Relaxed surfaces of In4Sb3P (Pmm2)

Miller indices refer to the conventional cell with roughly a = 4.6 Å, b = 9.2 Å, c = 6.4 Å. A slab's termination, or an adsorbate's site, needn't be the most stable one. Unless it was free, the lattice is the bulk crystal's, which may come from another functional.

A (010) slab (8 In, 2 P and 6 Sb atoms), relaxed in r2SCAN+rVV10 with the first 7 atoms held:
16
Lattice="4.4388 0 0 0 6.2813 0 0 0 29.811" pbc="T T F"
Sb 0 1.493 11.423
In 0 -0.001 13.745
Sb 2.219 4.622 13.745
Sb 0 1.493 16.066
In 2.219 3.147 16.134
P 2.219 4.647 18.193
In 0 5.988 18.193
Sb 0 1.336 6.722
In 2.219 2.709 7.688
In 0 6.094 9.128
P 2.219 4.69 9.27
In 2.219 3.18 11.35
Sb 0 1.518 20.351
In 2.219 3.23 20.363
In 0 5.811 22.275
Sb 2.219 4.322 23.002

A (110) slab (24 In, 6 P and 18 Sb atoms), relaxed in r2SCAN+rVV10:
48
Lattice="9.9422 0 0 0 12.5625 0 0 0 26.2555" pbc="T T F"
Sb 0.475 2.18 6.971
Sb 8.38 4.162 7.507
Sb 8.048 10.928 7.553
In 5.576 12.077 8.042
In 2.675 2.792 8.575
In 3.809 10 8.758
In 9.644 0.214 8.913
P 5.023 7.838 8.996
P 4.893 1.703 9.204
In 9.692 5.775 9.345
In 6.967 9.383 9.716
In 6.947 3.216 9.833
Sb 1.794 11.284 10.173
Sb 2.215 4.944 10.268
Sb 9.009 7.916 11.003
In 4.161 6.84 11.143
In 3.881 0.342 11.232
Sb 8.899 1.68 11.196
Sb 5.954 4.806 11.949
Sb 5.922 11.052 11.89
In 1.088 3.246 12.245
In 1.096 9.513 12.225
In 8.029 6.276 13.088
P 3.005 8.048 13.092
P 2.974 1.767 13.163
In 7.892 12.557 13.168
In 4.883 3.232 14.03
In 4.891 9.527 14.011
Sb 0.025 11.088 14.307
Sb 0.057 4.77 14.365
In 2.098 6.623 15.024
In 1.818 0.559 15.113
Sb 7.022 7.961 15.059
Sb 6.912 1.635 15.252
Sb 3.763 11.225 15.988
Sb 4.185 5.002 16.082
In 8.974 9.497 16.422
In 8.954 3.102 16.54
In 6.229 12.056 16.91
P 1.085 7.984 17.052
P 0.956 1.557 17.26
In 6.277 6.495 17.342
In 2.17 3.719 17.497
In 3.304 9.073 17.681
In 0.403 5.796 18.213
Sb 7.873 4.647 18.703
Sb 7.541 10.444 18.749
Sb 5.503 8.461 19.285

A (010) slab (8 In, 2 P and 6 Sb atoms), relaxed in r2SCAN+rVV10 with the first 8 atoms held:
16
Lattice="4.4388 0 0 0 6.2813 0 0 0 30.0741" pbc="T T F"
In 0 -0.001 11.618
Sb 2.219 4.622 11.618
Sb 0 1.493 13.94
In 2.219 3.147 14.008
P 2.219 4.647 16.066
In 0 5.988 16.066
In 2.219 3.147 18.125
Sb 0 1.493 18.193
P 2.219 4.444 6.928
In 0 5.607 7.491
Sb 0 1.504 9.242
In 2.219 3.186 9.153
Sb 2.219 4.704 20.47
In 0 0.125 20.686
In 2.219 2.689 22.388
Sb 0 1.282 23.28

A (100) slab (12 In, 3 P and 9 Sb atoms), relaxed in r2SCAN+rVV10 with the first 8 atoms held:
24
Lattice="6.2813 0 0 0 8.8963 0 0 0 25.4369" pbc="T T F"
In -0.001 0 11.609
Sb 1.493 2.322 11.609
In 5.988 4.448 11.609
Sb 1.493 6.575 11.609
Sb 4.622 0 13.828
In 3.147 2.39 13.828
P 4.647 4.448 13.828
In 3.147 6.507 13.828
Sb 1.683 2.339 6.732
Sb 1.683 6.557 6.732
In 0.444 0 7.579
In 0.17 4.448 7.748
In 3.044 2.376 9.227
In 3.044 6.52 9.227
Sb 4.59 0 9.356
P 4.574 4.448 9.453
Sb 1.476 2.28 16.09
In 5.989 4.448 16.062
Sb 1.476 6.617 16.09
In 6.147 0 16.215
In 3.571 2.328 17.923
In 3.571 6.568 17.923
P 4.861 4.448 18.362
Sb 4.904 0 18.782

A (122) slab (20 In, 5 P and 15 Sb atoms), relaxed in r2SCAN+rVV10 with the first 8 atoms held:
40
Lattice="10.875 0 0 -3.628 10.2682 0 0 0 23.5198" pbc="T T F"
In -0.169 3.973 11.612
In 7.253 6.275 11.742
Sb 4.486 6.368 11.717
Sb 0.863 1.403 11.814
P 8.119 3.88 11.774
Sb 0.853 9.024 11.757
In 3.623 8.988 11.819
In 3.63 1.427 11.907
Sb 0.776 8.698 6.814
Sb 0.763 1.267 6.861
Sb 7.978 3.718 6.946
P 4.249 6.289 7.188
In 3.402 0.889 7.679
In 6.69 6.059 7.745
In -0.229 3.724 7.787
In 3.387 8.577 7.761
In 0.113 0.143 9.397
In 3.396 5.212 9.358
In 0.044 7.649 9.357
Sb 8.185 0.096 9.549
Sb 4.506 2.646 9.537
Sb 8.121 7.706 9.472
In 7.317 2.783 9.555
P 0.818 5.204 9.553
P 4.578 2.67 13.942
In 7.172 2.74 13.963
Sb 0.868 5.176 13.952
Sb 8.109 7.716 14.035
Sb 8.118 0.09 14.098
In 3.673 5.078 14.096
In 0.045 0.133 14.221
In 0.033 7.84 14.21
In 3.394 1.176 15.621
In -0.265 3.377 15.737
In 6.944 6.037 15.92
In 3.265 8.639 15.916
P 0.965 1.266 16.322
Sb 7.951 3.531 16.594
Sb 4.263 6.135 16.681
Sb 0.632 9.026 16.725

A (010) slab (16 In, 4 P and 12 Sb atoms), relaxed in r2SCAN+rVV10:
32
Lattice="4.4388 0 0 0 12.5625 0 0 0 32.1326" pbc="T T F"
Sb 2.219 10.585 6.756
In 0 11.99 7.468
Sb 0 7.561 8.917
Sb 0 1.623 9.241
In 2.219 9.235 9.362
In 2.219 3.028 10.083
In 0 6.271 11.361
P 2.219 10.943 11.381
In 0 12.314 11.493
P 2.219 4.87 11.729
In 2.219 9.582 13.558
Sb 0 1.554 13.679
Sb 0 7.905 13.659
In 2.219 3.26 13.752
In 0 6.432 16.028
Sb 2.219 11.03 15.999
In 0 0.151 16.104
Sb 2.219 4.749 16.133
In 2.219 9.541 18.381
Sb 0 1.623 18.474
Sb 0 7.835 18.454
In 2.219 3.301 18.575
P 2.219 11.151 20.403
In 0 6.033 20.64
P 2.219 4.662 20.752
In 0 12.553 20.772
In 2.219 9.309 22.05
In 2.219 2.953 22.771
Sb 0 7.904 22.891
Sb 0 1.28 23.216
In 0 5.709 24.665
Sb 2.219 4.304 25.377

A (122) slab (40 In, 10 P and 30 Sb atoms), relaxed in r2SCAN+rVV10 with the first 32 atoms held:
80
Lattice="10.8903 0 0 -3.6445 20.5075 0 0 0 25.4462" pbc="T T F"
In 7.426 1.404 11.318
In 0.158 11.657 11.318
In -0.145 3.892 11.447
Sb 0.865 6.47 11.422
In 3.478 14.146 11.447
Sb 4.488 16.724 11.422
Sb 4.658 1.287 11.519
P 8.199 3.874 11.48
In 3.623 6.411 11.525
Sb 4.58 9.011 11.462
Sb 8.281 11.541 11.519
P 0.932 14.127 11.48
In 7.246 16.665 11.525
Sb -2.687 19.264 11.462
In 7.383 8.924 11.612
In 0.115 19.177 11.612
In 7.426 5.247 13.539
In 0.158 15.5 13.539
Sb 8.132 0.06 13.643
Sb 0.865 10.313 13.643
In 0 0 13.746
Sb 0.957 2.6 13.683
Sb 4.658 5.13 13.74
In -0.145 7.735 13.668
P 8.199 7.717 13.701
In 3.623 10.254 13.746
Sb 4.58 12.854 13.683
Sb -2.609 15.384 13.74
P 0.932 17.97 13.701
In 3.478 17.989 13.668
In 3.76 2.513 13.834
In 7.383 12.767 13.834
In 8.437 2.952 8.236
Sb 0.681 2.876 8.835
Sb 4.46 5.422 8.918
Sb 4.273 13.147 8.868
Sb 0.699 18.223 8.948
Sb 8.026 7.968 8.967
Sb 8.078 15.624 8.96
P 8.198 0.293 9.096
P 0.832 10.571 9.095
In 10.659 0.404 9.644
In 3.355 18.55 9.633
In 3.392 3.01 9.719
In 7.16 5.418 9.704
In -0.203 8.351 9.668
In 3.272 10.694 9.671
In 6.926 13.208 9.73
In -0.145 15.673 9.788
P 4.563 1.288 15.92
Sb 8.416 3.898 15.865
Sb 0.811 6.162 15.912
In 7.452 8.978 15.907
P 8.22 11.477 15.877
Sb 0.947 14.14 15.882
In 0.159 19.325 15.877
In 7.127 1.401 15.972
Sb 4.635 8.993 16.003
In -0.099 11.529 16.02
Sb 4.562 16.711 15.951
In 3.623 6.383 16.139
In 3.745 14.032 16.135
Sb -2.688 19.336 16.052
In 7.374 16.621 16.163
In 0.369 3.145 16.43
In 3.231 3.161 17.241
In 6.88 5.491 17.582
In 7.23 13.109 17.565
In -0.24 8.023 17.689
In -0.348 15.85 17.66
In 3.4 10.717 17.812
In 3.398 18.439 17.801
Sb 0.04 0.661 18.029
P 4.472 5.152 18.22
P 8.139 15.375 18.257
Sb 8.128 0.404 18.45
Sb 7.964 7.942 18.485
Sb 0.693 18.312 18.491
Sb 0.706 10.523 18.552
Sb 4.646 13.069 18.648

A (010) slab (12 In, 3 P and 9 Sb atoms), relaxed in r2SCAN+rVV10 with the first 8 atoms held:
24
Lattice="4.4388 0 0 0 6.2813 0 0 0 38.7073" pbc="T T F"
Sb 0 1.493 16.066
In 2.219 3.147 16.134
P 2.219 4.647 18.193
In 0 5.988 18.193
Sb 0 1.493 20.319
In 2.219 3.147 20.251
In 0 -0.001 22.641
Sb 2.219 4.622 22.641
Sb 0 1.326 6.618
In 2.219 2.679 7.622
In 0 6.045 8.995
P 2.219 4.66 9.207
Sb 0 1.478 11.265
In 2.219 3.183 11.328
In 0 0.054 13.664
Sb 2.219 4.645 13.732
Sb 0 1.493 24.992
In 2.219 3.172 25.093
P 2.219 4.639 27.201
In 0 6.013 27.16
Sb 0 1.522 29.332
In 2.219 3.23 29.369
In 0 5.814 31.256
Sb 2.219 4.333 32.001

A (100) slab (20 In, 5 P and 15 Sb atoms), relaxed in r2SCAN+rVV10 with the first 16 atoms held:
40
Lattice="6.2813 0 0 0 8.8963 0 0 0 34.3145" pbc="T T F"
Sb 4.622 0 13.828
In 3.147 2.39 13.828
P 4.647 4.448 13.828
In 3.147 6.507 13.828
In -0.001 0 16.048
Sb 1.493 2.322 16.048
In 5.988 4.448 16.048
Sb 1.493 6.575 16.048
Sb 4.622 0 18.267
In 3.147 2.39 18.267
P 4.647 4.448 18.267
In 3.147 6.507 18.267
In -0.001 0 20.486
Sb 1.493 2.322 20.486
In 5.988 4.448 20.486
Sb 1.493 6.575 20.486
Sb 1.722 2.349 6.661
Sb 1.722 6.547 6.661
In 0.514 0 7.532
In 0.225 4.448 7.725
In 3.118 2.385 9.132
In 3.118 6.512 9.132
Sb 4.644 0 9.293
P 4.639 4.448 9.443
Sb 1.559 2.315 11.507
Sb 1.559 6.581 11.507
In 0.008 0 11.582
In 6.026 4.448 11.644
In 3.139 2.354 22.746
P 4.631 4.448 22.706
In 3.139 6.543 22.746
Sb 4.695 0 22.809
In 5.985 4.448 24.93
Sb 1.49 2.293 25.022
Sb 1.49 6.604 25.022
In 6.192 0 25.207
In 3.592 2.333 26.845
In 3.592 6.564 26.845
P 4.896 4.448 27.256
Sb 4.898 0 27.742
